Relaxed structures from a DFT study of N on O's site next to Si on Ga's site in InGaZnO4 (P2/m); Ga and Zn ordered in rows, on the O site with 2 Ga and 2 Zn at a mean 2.03 Å

They can include metastable forms, forms that only their symmetry keeps from distorting, and reference structures, such as a clean host or a free molecule. Many lattices were held, and may come from another functional. Learned potentials proposed many of the starting structures, and made any amorphous part.

A supercell with the defect (23 Ga, 24 In, 1 N, 95 O, 1 Si and 24 Zn atoms, charge +1, net moment 1 μB), relaxed in HSE06:
168
Lattice="-6.6269 -7.6318 8.5523 -6.6422 7.5823 -8.6074 -3.3892 -9.5682 -8.6349" pbc="T T T"
O -9.956 -1.957 -14.945
O -13.353 -5.813 -12.821
O -6.687 -5.802 -12.807
O -8.356 -2.927 -12.798
O -9.989 -0.078 -12.804
O -10.004 -5.775 -12.696
O -11.652 -2.911 -12.683
O -8.321 2.809 -12.654
In -11.676 -4.839 -11.697
In -8.358 -4.83 -11.697
In -10.004 -1.979 -11.67
In -6.691 -1.965 -11.672
In -8.333 0.894 -11.651
O -11.697 -6.753 -10.693
O -6.729 -3.883 -10.666
O -8.365 -1.027 -10.666
O -8.373 -6.722 -10.554
O -10.01 -3.878 -10.561
Zn -11.675 -6.745 -8.705
Zn -6.698 -3.859 -8.685
Zn -8.345 -1.002 -8.683
Ga -13.344 -9.634 -8.635
Ga -6.74 -9.607 -8.597
Ga -14.993 -6.763 -8.611
Ga -8.381 -6.735 -8.611
Zn -5.049 -6.716 -8.64
Ga -10.028 -3.871 -8.622
Ga -5.028 -0.995 -8.593
Ga -6.679 1.852 -8.59
Zn -6.644 7.568 -8.614
O -13.383 -7.749 -8.432
O -6.774 -7.717 -8.402
O -8.415 -4.848 -8.399
O -10.081 -1.978 -8.427
O -6.717 3.736 -8.377
O -9.972 -7.674 -8.314
O -11.619 -4.804 -8.312
O -4.985 -4.765 -8.271
O -6.631 -1.92 -8.289
O -8.3 0.942 -8.304
O -13.361 -9.645 -6.483
O -6.754 -9.612 -6.453
O -15.016 -6.771 -6.485
O -10.048 -3.868 -6.458
O -11.698 -0.967 -6.517
O -9.959 -9.563 -6.36
O -11.604 -6.692 -6.363
O -8.401 -6.747 -6.448
O -3.398 -3.848 -6.425
O -8.276 -0.957 -6.354
O -5.047 -1.004 -6.44
O -6.702 1.829 -6.443
O -9.954 1.876 -6.384
O -8.357 4.683 -6.419
O -4.964 -6.673 -6.325
O -13.247 -3.819 -6.346
O -6.618 -3.808 -6.312
O -4.903 4.75 -6.292
Ga -14.965 -10.564 -6.187
Ga -8.354 -10.539 -6.156
Ga -10.001 -7.679 -6.172
Ga -11.639 -4.809 -6.162
Ga -5 -4.78 -6.151
Ga -6.654 -1.92 -6.159
Zn -11.66 -10.573 -6.1
Zn -5.039 -10.526 -6.063
Zn -13.309 -7.701 -6.092
Zn -6.693 -7.668 -6.079
Ga -3.346 -7.653 -6.139
Zn -8.343 -4.802 -6.091
Zn -9.999 -1.93 -6.078
Ga -8.315 0.921 -6.144
Zn -3.336 -1.905 -6.039
Zn -4.981 0.928 -6.047
Zn -6.637 3.772 -6.049
O -8.352 -10.539 -4.212
O -10.017 -7.689 -4.225
O -11.643 -4.823 -4.217
O -5.011 -4.8 -4.196
O -13.298 -1.937 -4.231
O -6.661 -1.906 -4.214
O -8.324 0.925 -4.204
O -11.645 -10.552 -4.11
O -13.293 -7.676 -4.106
O -6.659 -7.632 -4.08
O -8.297 -4.807 -4.089
O -9.961 -1.933 -4.09
O -3.306 -1.905 -4.052
O -4.948 0.956 -4.061
O -9.994 -13.393 -4.036
O -11.614 0.924 -4.039
In -6.659 -3.809 -3.166
In -11.675 -12.449 -3.077
In -8.345 -12.43 -3.065
In -10.008 -9.59 -3.101
In -6.687 -9.566 -3.09
In -11.655 -6.727 -3.093
In -8.365 -6.732 -3.136
In -4.986 -6.711 -3.132
In -13.295 -3.868 -3.118
In -9.98 -3.858 -3.096
In -3.345 -3.83 -3.051
In -11.626 -1.005 -3.065
In -8.315 -0.982 -3.079
In -4.99 -0.968 -3.063
In -6.642 1.877 -3.069
In -1.676 -0.975 -2.993
In -9.954 1.865 -3.044
In -3.333 1.893 -2.988
O -11.708 -14.357 -2.07
O -6.7 -11.48 -2.084
O -8.36 -8.624 -2.101
O -9.994 -5.782 -2.093
O -3.394 -5.761 -2.051
O -11.656 -2.929 -2.096
O -5.04 -2.901 -2.079
O -6.668 -0.037 -2.072
O -10.003 -11.475 -1.959
O -11.653 -8.637 -1.982
O -5.023 -8.579 -1.952
O -13.299 -5.772 -1.979
O -8.293 -2.91 -1.978
O -8.339 -14.334 -1.945
O -6.646 -5.734 -1.937
O -1.675 -2.883 -1.922
O -9.952 -0.05 -1.946
O -3.341 -0.025 -1.905
Si -6.679 -5.814 -0.252
Zn -6.683 -11.48 -0.1
Zn -8.32 -8.604 -0.113
Zn -9.939 -5.76 -0.105
Zn -3.369 -5.711 -0.07
Zn -11.631 -2.913 -0.11
Zn -5.021 -2.93 -0.074
Zn -6.64 -0.046 -0.082
Ga -10.004 -11.475 -0.021
Ga -5.062 -8.604 -0.02
Ga -8.318 -2.946 -0.028
Ga -1.686 -2.878 0.026
O -8.076 -6.607 0.074
O -5.275 -6.648 0.091
N -6.695 -4.086 0.078
O -8.397 -12.457 0.181
O -10.032 -9.583 0.171
O -11.675 -6.742 0.155
O -8.348 -1.06 0.184
O -1.729 -1 0.228
O -9.96 -15.267 0.273
O -6.639 -9.542 0.29
O -9.93 -3.83 0.285
O -3.289 -3.787 0.315
O -11.557 -0.985 0.299
O -4.944 -0.986 0.322
O -8.288 -2.956 2.118
O -8.248 -8.495 2.198
O -9.842 -5.752 2.175
O -6.715 -5.734 2.182
O -4.943 -2.86 2.286
Ga -6.645 -9.515 2.436
Ga -9.915 -3.853 2.438
Zn -8.32 -12.41 2.517
Ga -3.316 -3.816 2.481
Ga -8.257 -6.662 2.592
Zn -5.028 -6.644 2.608
Zn -6.62 -3.843 2.655
O -8.296 -6.689 4.472
In -6.625 -5.73 5.622
O -6.654 -7.667 6.558
